Relaxed structures: P2/c InNbO4(010) on Fm-3m KI(100)

1 cell of InNbO4(010) on 1 of KI(100), with [001] along [011]; the film is strained by +2.4% and −3.8% in the plane and +0.4% along its normal. The learned potential PET-MAD placed the film on the substrate, for up to three pairs of terminations. DFT then relaxed up to 6 Å on each side of the interface, with the rest of the substrate held and the rest of the film rigid, and the same atoms of each slab alone.

The interface (6 I, 8 In, 6 K, 8 Nb and 32 O atoms), relaxed in r2SCAN+rVV10:
60
Lattice="4.9589 0 0 0 4.9589 0 0 0 56" pbc="T T F"
I 0.001 0.001 7.03
K 2.482 2.482 7.064
K 0.012 0.009 10.536
I 2.476 2.48 10.552
I 0 0 14.05
K 2.479 2.479 14.05
K 0 0 17.556
I 2.479 2.479 17.556
K 2.474 2.474 21.015
I 4.953 4.954 21.094
I 2.469 2.477 24.468
K 4.948 4.955 24.714
O 0.863 1.151 27.079
O 4.08 3.795 27.078
In 2.471 2.474 27.506
Nb 4.951 4.952 28.247
O 3.402 1.1 28.75
O 1.541 3.847 28.75
O 0.918 1.052 29.903
O 4.026 3.895 29.903
Nb 2.472 4.953 30.411
In 4.951 2.474 31.142
O 3.234 1.272 31.561
O 1.709 3.676 31.562
O 0.763 1.275 32.893
O 4.182 3.676 32.891
In 2.473 2.474 33.307
Nb 4.95 4.954 34.044
O 3.399 1.064 34.562
O 1.542 3.881 34.564
O 0.918 1.064 35.69
O 4.021 3.884 35.688
Nb 2.47 4.954 36.208
In 4.951 2.475 36.944
O 3.242 1.275 37.359
O 1.702 3.675 37.361
O 0.763 1.275 38.703
O 4.182 3.676 38.701
In 2.473 2.474 39.117
Nb 4.95 4.954 39.854
O 3.399 1.064 40.371
O 1.542 3.881 40.373
O 0.918 1.064 41.5
O 4.021 3.884 41.498
Nb 2.47 4.954 42.017
In 4.951 2.475 42.754
O 3.242 1.275 43.169
O 1.702 3.675 43.171
O 0.761 1.276 44.487
O 4.184 3.674 44.487
In 2.472 2.475 44.93
Nb 4.95 4.955 45.623
O 3.42 1.068 46.169
O 1.523 3.881 46.172
O 0.966 1.075 47.278
O 3.976 3.875 47.28
Nb 2.469 4.952 47.883
In 4.95 2.474 48.383
O 3.423 1.179 48.971
O 1.517 3.77 48.974

The strained slab of P2/c InNbO4(010) alone (8 In, 8 Nb and 32 O atoms), relaxed in r2SCAN+rVV10:
48
Lattice="4.9589 0 0 0 4.9589 0 0 0 35.84" pbc="T T F"
O 0.94 1.18 6.978
O 4.004 3.769 6.977
In 2.472 2.474 7.561
Nb 4.952 4.954 8.066
O 3.449 1.082 8.68
O 1.495 3.867 8.68
O 0.943 1.069 9.773
O 4.002 3.88 9.772
Nb 2.473 4.954 10.323
In 4.952 2.474 11.017
O 3.242 1.274 11.463
O 1.703 3.675 11.463
O 0.763 1.274 12.782
O 4.182 3.675 12.78
In 2.473 2.474 13.197
Nb 4.95 4.953 13.933
O 3.399 1.063 14.451
O 1.542 3.881 14.453
O 0.919 1.063 15.579
O 4.021 3.883 15.577
Nb 2.47 4.954 16.096
In 4.951 2.474 16.833
O 3.242 1.274 17.248
O 1.703 3.674 17.25
O 0.763 1.274 18.591
O 4.182 3.675 18.59
In 2.473 2.474 19.006
Nb 4.95 4.953 19.743
O 3.399 1.063 20.26
O 1.542 3.881 20.262
O 0.919 1.063 21.389
O 4.021 3.883 21.387
Nb 2.47 4.954 21.906
In 4.951 2.474 22.643
O 3.242 1.274 23.058
O 1.703 3.674 23.06
O 0.761 1.276 24.376
O 4.184 3.673 24.376
In 2.472 2.475 24.819
Nb 4.95 4.955 25.512
O 3.42 1.067 26.058
O 1.524 3.881 26.061
O 0.966 1.075 27.167
O 3.976 3.874 27.169
Nb 2.469 4.952 27.772
In 4.95 2.473 28.272
O 3.423 1.178 28.86
O 1.517 3.769 28.863
